Relaxed structures: AgAlSe2O8

In AgAlSe2O8, every Ag atom was replaced by Li, Na, K or Au. Each began in the structure of AgAlSe2O8, and the atoms and the lattice relaxed within its symmetry.

LiAlSe2O8 (C2/m), relaxed in PBEsol (our DFT code):
{"group": "C2/m", "cell": {"a": 8.049, "b": 5.315, "c": 6.629, "beta": 93.09}, "sites": [["Al", "2c", 0, 0, 0.5], ["Li", "2a", 0, 0, 0], ["O", "4i", 0.2287, 0, 0.4698], ["O", "4i", 0.2426, 0, 0.0545], ["O", "8j", 0.0301, 0.2479, 0.7121], ["Se", "4i", 0.1558, 0.5, 0.7296]]}

LiAlSe2O8 (C2/m), relaxed in rMS-RPBEl (VASP) (doubtful: it relaxed to a cell whose proportions differ from the given one's by over 8%):
{"group": "C2/m", "cell": {"a": 8.274, "b": 5.375, "c": 7.337, "beta": 96.45}, "sites": [["Al", "2c", 0, 0, 0.5], ["Li", "2a", 0, 0, 0], ["O", "4i", 0.2216, 0, 0.4653], ["O", "4i", 0.2291, 0, 0.0862], ["O", "8j", 0.0437, 0.2488, 0.693], ["Se", "4i", 0.1672, 0.5, 0.7112]]}

NaAlSe2O8 (C2/m), relaxed in PBEsol (our DFT code):
{"group": "C2/m", "cell": {"a": 8.116, "b": 5.311, "c": 7.183, "beta": 91.96}, "sites": [["Al", "2c", 0, 0, 0.5], ["Na", "2a", 0, 0, 0], ["O", "4i", 0.2126, 0.5, 0.0798], ["O", "4i", 0.2286, 0, 0.5347], ["O", "8j", 0.0172, 0.2467, 0.3058], ["Se", "4i", 0.1384, 0.5, 0.2855]]}

NaAlSe2O8 (C2/m), relaxed in rMS-RPBEl (VASP):
{"group": "C2/m", "cell": {"a": 8.327, "b": 5.368, "c": 7.589, "beta": 90.85}, "sites": [["Al", "2c", 0, 0, 0.5], ["Na", "2a", 0, 0, 0], ["O", "4i", 0.2166, 0.5, 0.0955], ["O", "4i", 0.2237, 0, 0.5385], ["O", "8j", 0.0245, 0.2473, 0.315], ["Se", "4i", 0.1439, 0.5, 0.2942]]}

KAlSe2O8 (C2/m), relaxed in PBEsol (our DFT code):
{"group": "C2/m", "cell": {"a": 8.226, "b": 5.293, "c": 7.945, "beta": 94.8}, "sites": [["Al", "2c", 0, 0, 0.5], ["K", "2a", 0, 0, 0], ["O", "4i", 0.1899, 0.5, 0.1164], ["O", "4i", 0.2275, 0, 0.5352], ["O", "8j", 0.0111, 0.2472, 0.3254], ["Se", "4i", 0.1297, 0.5, 0.3055]]}

KAlSe2O8 (C2/m), relaxed in rMS-RPBEl (VASP):
{"group": "C2/m", "cell": {"a": 8.472, "b": 5.353, "c": 8.396, "beta": 94.18}, "sites": [["Al", "2c", 0, 0, 0.5], ["K", "2a", 0, 0, 0], ["O", "4i", 0.1891, 0.5, 0.1295], ["O", "4i", 0.2224, 0, 0.5406], ["O", "8j", 0.0182, 0.2477, 0.3342], ["Se", "4i", 0.134, 0.5, 0.3127]]}

AuAlSe2O8 (C2/m), unstable to distortion according to a learned potential, relaxed in PBEsol (our DFT code):
{"group": "C2/m", "cell": {"a": 8.521, "b": 5.292, "c": 8.135, "beta": 101.28}, "sites": [["Al", "2c", 0, 0, 0.5], ["Au", "2a", 0, 0, 0], ["O", "4i", 0.2063, 0, 0.4498], ["O", "4i", 0.2327, 0, 0.105], ["O", "8j", 0.0623, 0.249, 0.6687], ["Se", "4i", 0.1807, 0.5, 0.6933]]}

AuAlSe2O8 (C2/m), unstable to distortion according to a learned potential, relaxed in rMS-RPBEl (VASP):
{"group": "C2/m", "cell": {"a": 8.801, "b": 5.34, "c": 8.731, "beta": 103.86}, "sites": [["Al", "2c", 0, 0, 0.5], ["Au", "2a", 0, 0, 0], ["O", "4i", 0.1952, 0, 0.4408], ["O", "4i", 0.2264, 0, 0.1184], ["O", "8j", 0.0753, 0.2487, 0.6585], ["Se", "4i", 0.1914, 0.5, 0.6865]]}
